Relaxed point defects in Nb5Si3 (I4/mcm)

Each is one defect in a periodic cell, named by the atoms that it adds and removes. Nearby atoms may have rearranged, and its site needn't be the most stable one. Unless it was free, the lattice is the bulk crystal's, which may come from another functional.

Fe in place of one Nb atom (FeNb39Si24, net moment 1.7 μB), relaxed in PBEsol:
64
Lattice="-6.5483 -6.5483 0 6.5483 -6.5483 0 0 0 11.8071" pbc="T T T"
Si 0.81 -10.772 0
Si -0.837 -8.997 0
Si -4.224 -7.358 0
Si 2.448 -7.385 0
Nb 0 -6.548 0
Si -2.448 -5.712 0
Si 4.224 -5.738 0
Si 0.837 -4.1 0
Nb -3.274 -3.274 0
Nb 3.274 -3.274 0
Si -0.81 -2.324 0
Fe 0 0 0
Nb 1.096 -8.75 1.742
Nb -2.202 -7.644 1.742
Nb 2.202 -5.452 1.742
Nb -1.096 -4.347 1.742
Nb -1.09 -10.926 1.773
Nb 4.377 -7.638 1.773
Nb -4.377 -5.458 1.773
Nb 1.09 -2.171 1.773
Si 0 -6.548 2.924
Si -3.274 -3.274 2.944
Si 3.274 -3.274 2.944
Si 0 0 2.996
Nb 1.092 -10.91 4.146
Nb -1.089 -8.733 4.136
Nb -4.361 -7.64 4.146
Nb 2.185 -7.637 4.136
Nb -2.185 -5.46 4.136
Nb 4.361 -5.456 4.146
Nb 1.089 -4.364 4.136
Nb -1.092 -2.187 4.146
Si -0.849 -10.664 5.904
Si 0.846 -8.973 5.904
Si -2.424 -7.394 5.904
Si 4.116 -7.397 5.904
Nb 0 -6.548 5.904
Si -4.116 -5.7 5.904
Si 2.424 -5.703 5.904
Si -0.846 -4.124 5.904
Nb -3.274 -3.274 5.904
Nb 3.274 -3.274 5.904
Si 0.849 -2.433 5.904
Nb 0 0 5.904
Nb 1.092 -10.91 7.661
Nb -1.089 -8.733 7.671
Nb -4.361 -7.64 7.661
Nb 2.185 -7.637 7.671
Nb -2.185 -5.46 7.671
Nb 4.361 -5.456 7.661
Nb 1.089 -4.364 7.671
Nb -1.092 -2.187 7.661
Si 0 0 8.811
Si 0 -6.548 8.883
Si -3.274 -3.274 8.863
Si 3.274 -3.274 8.863
Nb -1.09 -10.926 10.034
Nb 4.377 -7.638 10.034
Nb -4.377 -5.458 10.034
Nb 1.09 -2.171 10.034
Nb 1.096 -8.75 10.065
Nb -2.202 -7.644 10.065
Nb 2.202 -5.452 10.065
Nb -1.096 -4.347 10.065

Fe in place of one Si atom (FeNb40Si23), relaxed in PBEsol:
64
Lattice="-6.5483 -6.5483 0 6.5483 -6.5483 0 0 0 11.8071" pbc="T T T"
Si 0.849 -10.658 0
Nb -3.265 -9.814 0
Nb 3.265 -9.803 0
Si -0.836 -8.973 0
Si -4.109 -7.383 0
Fe 2.428 -7.395 0
Nb 0.019 -6.557 0
Nb -6.54 -6.539 0
Si 4.07 -5.753 0
Si -2.408 -5.682 0
Si 0.852 -4.128 0
Si -0.854 -2.422 0
Nb -1.105 -10.927 1.743
Nb 1.113 -8.709 1.759
Nb -2.186 -7.634 1.759
Nb 4.347 -7.643 1.763
Nb -4.36 -5.46 1.759
Nb 2.179 -5.476 1.763
Nb -1.08 -4.354 1.768
Nb 1.094 -2.18 1.753
Si 3.272 -9.82 2.948
Si 0.003 -6.55 2.948
Si 6.546 -6.548 2.942
Si 3.274 -3.277 2.942
Nb 1.086 -10.917 4.145
Nb -1.094 -8.737 4.145
Nb -4.366 -7.64 4.137
Nb -2.184 -5.458 4.141
Nb 4.362 -5.461 4.139
Nb 1.086 -4.36 4.147
Nb -1.085 -2.188 4.147
Nb 2.185 -7.638 4.154
Si -0.848 -10.671 5.904
Nb -3.272 -9.82 5.904
Si 0.843 -8.979 5.904
Si -2.429 -7.394 5.904
Si 4.123 -7.395 5.904
Nb -6.546 -6.546 5.904
Nb -0.005 -6.546 5.904
Si -4.12 -5.703 5.904
Si 2.427 -5.7 5.904
Si -0.845 -4.119 5.904
Nb -3.272 -3.279 5.904
Si 0.85 -2.424 5.904
Nb 1.086 -10.917 7.662
Nb -1.094 -8.737 7.662
Nb -4.366 -7.64 7.67
Nb 2.185 -7.638 7.653
Nb -2.184 -5.458 7.666
Nb 4.362 -5.461 7.669
Nb 1.086 -4.36 7.66
Nb -1.085 -2.188 7.66
Si 3.272 -9.82 8.859
Si 0.003 -6.55 8.859
Si 6.546 -6.548 8.865
Si 3.274 -3.277 8.865
Nb 1.113 -8.709 10.048
Nb -2.186 -7.634 10.048
Nb 4.347 -7.643 10.044
Nb -4.36 -5.46 10.048
Nb 2.179 -5.476 10.044
Nb -1.08 -4.354 10.039
Nb -1.105 -10.927 10.064
Nb 1.094 -2.18 10.054
